Relaxed surfaces of Ba4Bi2O9 (P21/c)

Miller indices refer to the conventional cell with roughly a = 15.1 Å, b = 6.3 Å, c = 10.7 Å, beta = 89.3°. A slab's termination, or an adsorbate's site, needn't be the most stable one. Unless it was free, the lattice is the bulk crystal's, which may come from another functional.

A (201) slab (32 Ba, 16 Bi and 72 O atoms), relaxed in r2SCAN with the first 42 atoms held:
120
Lattice="6.2139 0 0 0 26.5034 0 0 0 27.9798" pbc="T T F"
O 2.962 8.572 11.749
O 1.373 14.859 12.003
O 6.139 6.525 12.16
O 4.267 14.364 12.185
Ba 3.268 6.028 12.364
Ba 0 12.755 12.409
Ba 0 26.007 12.409
Ba 2.946 19.483 12.454
O 1.947 11.147 12.633
O 0.075 18.986 12.658
O 4.841 10.652 12.815
O 3.251 16.939 13.069
O 3.002 2.632 13.294
Ba 0.162 3.196 13.335
Bi 3.146 9.685 13.45
Ba 6.011 16.434 13.461
O 1.828 24.654 13.5
O 1.379 21.704 13.626
Bi 3.132 23.078 13.58
O 4.744 24.333 13.58
O 4.483 21.319 13.756
O 1.376 8.526 14.224
O 1.637 5.513 14.399
Bi 0.025 6.768 14.399
O 4.486 8.142 14.354
O 4.935 5.191 14.48
Ba 2.904 13.411 14.519
Bi 0.04 20.161 14.529
Ba 3.269 0.146 14.645
O 6.109 0.71 14.686
O 0.145 12.906 14.911
O 1.734 19.193 15.165
O 3.182 10.859 15.322
O 5.054 18.698 15.347
Ba 6.053 10.362 15.526
Ba 3.107 3.838 15.571
Ba 3.107 17.09 15.571
Ba 0.161 23.818 15.616
O 1.16 15.482 15.795
O 3.032 23.321 15.82
O 4.48 14.987 15.977
O 6.069 21.274 16.23
O 0.386 26.366 7.714
O 2.088 23.91 7.773
O 5.112 22.827 8.18
O 5.142 26.078 8.159
Bi 0.025 11.333 8.322
Bi 0.209 24.283 8.288
O 0.136 4.346 8.516
Ba 2.816 4.686 8.513
O 6.082 17.93 8.496
Ba 3.363 17.937 8.689
Ba 3.137 8.45 9.144
O 3.175 2.289 9.161
Ba 3.011 21.873 9.203
Ba 5.981 1.949 9.276
O 1.644 10.571 9.3
O 4.896 10.231 9.393
O 3.062 15.304 9.412
Ba 0.193 15.381 9.477
O 1.332 6.79 9.645
O 5.945 12.894 9.614
Ba 2.922 26.002 9.591
O 4.42 6.377 9.731
O 4.478 19.884 10.195
O 1.292 20.316 10.222
Bi 6.151 5.421 10.262
O 0.547 24.492 10.254
Bi 6.206 18.747 10.395
Ba 3.327 12.113 10.49
O 1.752 17.496 10.679
O 4.918 17.03 10.86
O 1.708 4.183 11.049
O 1.444 1.184 11.18
O 4.866 3.86 11.186
O 4.397 0.88 11.319
Bi 3.068 2.467 11.254
Ba 0.234 9.026 11.388
Bi 3.083 15.848 11.404
O 3.282 22.679 11.543
Ba 6.022 22.241 11.563
O 0.175 7.167 16.437
Ba 2.915 7.605 16.416
Bi 6.19 13.998 16.576
Ba 3.341 20.82 16.592
Bi 6.175 0.875 16.726
O 1.29 2.462 16.661
O 4.551 2.158 16.8
O 1.759 25.985 16.794
O 4.815 25.662 16.931
O 1.811 12.816 17.12
O 4.859 12.349 17.301
Ba 0.22 17.732 17.49
Bi 3.099 11.098 17.585
O 3.654 5.353 17.726
Bi 3.044 24.425 17.718
O 4.399 9.53 17.757
O 1.371 9.962 17.785
O 1.313 23.468 18.249
O 4.439 23.056 18.335
Ba 6.029 3.844 18.389
O 2.838 16.952 18.365
Ba 3.3 14.464 18.503
O 6.169 14.541 18.567
O 1.789 19.615 18.586
Ba 2.874 1.393 18.704
O 4.751 19.275 18.68
O 0.068 1.053 18.819
Ba 6.118 7.972 18.777
Ba 0.03 21.396 18.836
Ba 0.256 11.909 19.291
O 2.975 11.915 19.483
Ba 5.923 25.159 19.467
O 3.243 25.499 19.463
Bi 3.316 5.563 19.692
Bi 3.132 18.512 19.658
O 2.035 3.767 19.821
O 2.005 7.018 19.8
O 5.195 5.936 20.207
O 3.493 3.479 20.265

A (111) slab (48 Ba, 24 Bi and 108 O atoms), relaxed in r2SCAN with the first 72 atoms held:
180
Lattice="12.3997 0 0 3.1562 16.5109 0 0 0 31.1768" pbc="T T F"
O 12.407 9.634 12.083
O 9.491 15.373 12.154
O 3.141 3.837 12.283
Bi 9.386 1.969 13.038
Bi 12.354 7.591 12.987
Ba 3.128 13.024 13.045
Ba 9.328 13.024 13.045
Bi 3.146 1.947 13.103
Bi 6.114 7.569 13.052
O 12.359 5.701 13.807
O 9.165 10.675 13.936
O 6.249 16.415 14.007
O 4.884 2.369 14.087
Ba 9.386 5.785 14.147
Ba 6.263 11.146 14.123
Ba 0.157 0.211 14.229
O 8.179 3.186 14.182
O 1.747 8.043 14.196
O 2.601 10.85 14.211
O 8.914 0.157 14.291
O 10.939 2.288 14.323
O 5.618 6.002 14.281
O 7.872 8.001 14.319
O 4.825 8.86 14.342
Ba 12.301 11.055 14.387
O 11.385 13.745 14.423
Ba 6.196 0.12 14.493
Ba 2.983 5.671 14.479
O 1.945 2.562 14.648
O 11.051 8.409 14.632
O 5.08 13.686 14.595
O 14.218 14.548 14.561
O 8.022 14.172 14.873
Bi 3.009 9.345 15.537
Bi 9.234 9.359 15.496
Ba 6.193 3.897 15.588
Ba 12.393 3.897 15.588
Bi 12.533 14.961 15.64
Bi 6.308 14.946 15.681
O 7.52 10.133 16.304
O 10.441 5.232 16.528
O 4.491 15.896 16.544
O 13.724 9.757 16.616
O 10.462 10.619 16.582
Ba 9.403 2.123 16.698
Ba 6.19 7.674 16.684
O 4.157 10.56 16.753
Ba 3.241 13.25 16.789
O 10.717 15.445 16.835
O 6.768 1.792 16.896
O 1.447 5.507 16.853
O 3.472 7.637 16.886
Ba 12.229 7.584 16.948
O 7.67 16.304 16.858
Ba 3 2.009 17.03
O 4.207 4.608 16.995
O 12.941 13.455 16.966
O 13.795 16.262 16.981
O 7.502 5.425 17.09
Ba 9.279 13.159 17.054
O 9.293 7.891 17.17
O 6.378 13.63 17.241
O 12.427 2.093 17.37
Bi 6.272 0.225 18.125
Bi 3 5.826 18.138
Bi 9.24 5.848 18.074
Ba 6.214 11.281 18.132
Ba 12.414 11.281 18.132
Bi 12.432 0.203 18.19
O 9.245 3.957 18.894
O 6.051 8.932 19.022
O 3.135 14.671 19.094
Ba 6.2 14.788 8.005
Bi 12.5 3.587 8.087
Bi 2.992 9.684 8.141
O 2.354 7.826 8.583
O 1.944 3.862 8.862
O 12.527 12.826 9.026
Ba 10.077 13.329 9.043
O 5.357 12.88 9.119
O 11.661 5.06 9.197
O 4.92 16.439 9.235
O 9.166 7.723 9.34
O 4.687 9.679 9.331
O 11.23 10.07 9.318
Ba 3.443 1.93 9.433
O 5.481 5.022 9.439
Ba 12.109 7.721 9.382
O 7.534 10.435 9.41
O 14.25 15.865 9.36
Ba 9.302 1.341 9.531
O 6.81 4.975 9.492
Ba 2.617 13.349 9.5
O 8.008 15.463 9.46
O 6.132 1.854 9.554
O 11.926 2.179 9.551
Ba 6.529 7.853 9.568
O 14.331 10.565 9.7
O 11.002 15.716 9.703
Ba 3.047 5.866 10.134
Ba 9.287 5.567 10.297
Bi 6.003 11.311 10.349
Bi 12.403 11.28 10.422
Bi 0.108 0.298 10.486
Bi 6.219 0.123 10.586
O 10.669 12.164 11.172
Ba 9.332 9.555 11.398
O 13.618 6.92 11.481
O 4.322 0.975 11.611
O 4.459 11.493 11.617
O 3.617 15.118 11.619
O 9.823 3.56 11.749
Ba 12.519 3.959 11.698
O 4.609 7.119 11.68
O 7.16 12.431 11.676
O 13.501 12.44 11.715
O 10.684 0.694 11.813
O 7.771 1.393 11.795
O 1.343 1.482 11.82
Ba 6.315 14.936 11.799
Ba 6.178 3.723 11.926
O 7.41 6.306 11.944
O 10.68 7.114 11.873
Ba 2.995 9.304 11.899
O 6.576 9.279 11.928
Ba 12.341 14.909 12.013
O 11.168 6.344 19.23
Ba 3.207 9.404 19.203
O 1.719 0.686 19.281
O 4.936 1.419 19.254
Ba 6.294 4.094 19.284
O 4.659 6.374 19.322
O 8.96 14.988 19.261
Ba 12.626 14.996 19.285
O 7.762 0.682 19.508
Ba 12.197 3.853 19.451
O 2.593 4.249 19.469
O 1.778 7.082 19.456
O 11.029 12.797 19.472
O 8.135 6.769 19.646
O 12.121 9.198 19.569
Ba 9.304 9.306 19.631
O 8.172 11.976 19.615
O 11.139 0.866 19.689
O 14.303 11.798 19.74
Ba 6.163 14.838 19.717
O 4.753 11.625 20.311
Bi 6.141 7.683 20.598
Bi 12.366 7.459 20.69
Bi 9.523 13.163 20.749
Ba 2.984 2.164 20.896
Ba 9.33 2.039 21.046
Bi 3.142 12.736 21.058
Ba 3.211 6.005 21.507
O 4.4 8.354 21.544
Ba 5.854 0.005 21.618
O 12.934 5.57 21.636
O 6.188 5.924 21.607
O 7.482 8.838 21.64
O 13.876 14.093 21.555
O 6.806 2.748 21.739
O 5.476 2.833 21.674
Ba 12.342 10.868 21.701
Ba 3.315 16.378 21.733
O 3.208 0.031 21.822
O 10.721 7.998 21.758
O 4.461 14.025 21.85
O 7.954 13.971 21.751
O 10.91 14.647 21.751
O 12.901 2.65 21.907
Ba 6.858 11.456 21.899
O 9.852 11.52 21.924
O 13.732 8.42 21.991
Ba 8.892 6.284 22.087
O 10.323 4.158 22.294
O 2.523 11.49 22.603
O 9.911 0.091 22.687
Bi 12.551 14.691 23.044
Bi 12.193 4.177 23.054
Ba 3.114 9.344 23.319

A (21-1) slab (48 Ba, 24 Bi and 108 O atoms), relaxed in r2SCAN with the first 84 atoms held:
180
Lattice="12.3997 0 0 6.2141 18.9775 0 0 0 29.592" pbc="T T F"
O 9.245 15.237 12.287
O 14.903 15.797 12.326
Ba 3.199 6.2 12.414
O 12.899 6.463 12.355
O 6.335 6.789 12.378
Ba 6.272 15.56 12.421
Ba 15.476 18.724 12.41
O 12.365 0.265 12.525
Ba 6.221 2.804 12.522
Ba 12.557 9.258 12.527
Ba 9.403 12.381 12.456
Ba 9.237 6.359 12.645
O 3.092 8.897 12.641
O 8.914 9.277 12.607
Ba 9.115 18.882 12.64
O 12.758 18.864 12.56
Ba 15.4 12.58 12.745
Ba 12.269 15.76 12.71
O 9.122 2.374 12.789
O 2.559 2.7 12.812
Ba 12.259 2.963 12.752
Ba 6.196 9.417 12.756
O 6.768 12.343 12.841
O 12.427 12.903 12.88
O 7.328 17.147 14.281
O 10.733 17.571 14.254
O 10.42 4.469 14.407
O 4.514 11.124 14.425
O 4.783 1.621 14.49
O 11.062 8.234 14.472
O 10.639 11.198 14.532
O 5.065 14.043 14.532
O 16.788 17.713 14.46
O 7.478 3.957 14.633
O 4.115 4.572 14.556
O 13.735 10.63 14.567
Bi 18.526 18.755 14.705
Bi 9.192 2.846 14.775
Bi 2.967 2.871 14.811
Ba 6.172 6.109 14.796
Ba 12.372 6.109 14.796
Bi 9.377 9.346 14.781
Bi 3.152 9.371 14.817
Bi 6.272 12.4 14.831
Ba 9.279 15.597 14.796
Ba 15.479 15.597 14.796
Bi 12.286 18.794 14.761
Bi 12.432 12.439 14.887
O 11.009 1.587 15.025
O 8.229 7.645 15.036
O 4.866 8.261 14.959
O 1.705 1.019 15.06
O 13.682 3.983 15.12
O 7.561 10.596 15.102
O 14.17 13.481 15.132
O 13.493 17.151 15.06
O 7.83 1.093 15.167
O 14.324 7.748 15.185
O 7.825 13.623 15.338
O 11.23 14.048 15.311
O 6.131 18.291 16.712
Ba 6.148 2.8 16.836
Ba 12.485 9.254 16.84
O 9.785 9.517 16.78
O 15.621 9.843 16.803
Ba 15.558 18.615 16.847
O 11.79 18.851 16.751
Ba 3.107 5.858 16.947
Ba 6.289 15.435 16.882
O 3.43 2.94 16.985
O 9.251 3.32 16.951
O 5.8 12.331 17.032
Ba 9.443 12.312 16.952
Ba 12.186 2.959 17.065
Ba 6.123 9.413 17.07
O 12.378 11.952 17.067
Ba 9.155 18.814 17.136
O 6.008 5.429 17.214
O 11.845 5.754 17.237
Ba 9.145 6.017 17.178
Ba 15.482 12.471 17.182
Ba 12.286 15.634 17.171
O 16.054 15.398 17.266
O 9.313 15.957 17.305
O 5.455 11.991 7.975
Ba 5.935 9.525 8.337
Ba 6.11 15.775 8.348
O 15.867 15.986 8.34
O 9.304 16.282 8.336
O 3.302 9.74 8.426
O 6.081 18.275 8.352
O 11.935 18.485 8.362
Ba 15.623 12.376 8.472
Ba 12.14 15.925 8.489
Ba 15.577 18.565 8.502
Ba 9.246 18.744 8.622
O 8.136 10.643 9.746
O 13.866 14.318 9.744
O 4.792 7.505 9.806
O 14.024 5.17 9.893
O 7.711 7.921 10.034
O 10.711 14.261 10.022
O 7.484 14.633 10.129
O 13.946 17.298 10.115
O 1.381 1.248 10.169
O 7.64 1.199 10.164
Ba 3.016 3.144 10.217
Ba 9.347 3.093 10.228
Ba 6.393 12.432 10.245
Ba 12.308 12.399 10.241
O 10.662 0.957 10.264
O 13.714 8.159 10.299
Bi 15.383 15.606 10.328
Bi 9.242 15.673 10.303
Bi 12.473 6.316 10.43
Bi 3.069 9.364 10.405
Bi 6.168 18.771 10.367
Bi 12.331 18.821 10.366
Bi 6.227 6.222 10.486
Bi 9.307 9.208 10.522
O 4.534 1.135 10.641
O 7.793 4.97 10.582
O 16.706 14.024 10.603
O 10.727 7.636 10.657
O 4.849 10.364 10.734
O 10.958 17.137 10.727
O 17.169 17.062 10.712
O 7.853 17.419 10.699
O 11.137 4.801 10.813
O 14.378 11.049 10.809
O 10.789 10.546 10.901
O 4.898 4.705 10.962
O 7.446 7.512 18.63
O 1.555 1.671 18.691
O 10.365 1.168 18.783
O 13.606 7.416 18.779
O 7.494 1.853 18.858
O 1.617 4.581 18.935
O 10.705 13.776 18.893
O 7.6 14.057 18.865
O 13.789 14.132 18.88
O 4.551 7.247 19.01
O 7.81 11.082 18.951
O 14.252 17.17 18.989
Bi 3.037 3.009 19.07
Bi 6.117 5.995 19.106
Bi 9.274 2.853 19.187
Bi 12.27 5.901 19.162
Bi 6.227 12.373 19.226
Bi 12.39 12.424 19.225
O 11.029 4.058 19.293
O 14.081 11.26 19.328
Bi 9.316 15.522 19.289
Bi 15.575 15.588 19.264
Ba 12.164 18.762 19.347
Ba 2.997 9.124 19.364
Ba 9.327 9.073 19.375
O 4.703 11.018 19.428
O 10.963 10.969 19.423
Ba 6.25 18.796 19.351
O 4.612 13.896 19.477
O 11.074 16.561 19.463
O 4.633 4.296 19.558
O 7.847 16.934 19.57
O 10.719 7.047 19.699
O 4.207 1.574 19.846
O 7.552 4.712 19.786
O 17.091 16.876 19.848
Ba 9.312 12.451 20.97
Ba 15.38 12.63 21.09
Ba 6.418 15.27 21.103
Ba 15.335 18.818 21.12
O 9.042 2.477 21.166
O 6.623 12.709 21.23
O 12.477 12.919 21.24
Ba 12.448 15.419 21.244
Ba 6.409 2.692 21.255
O 9.254 14.913 21.256
O 15.09 15.209 21.252
O 6.889 0.226 21.617
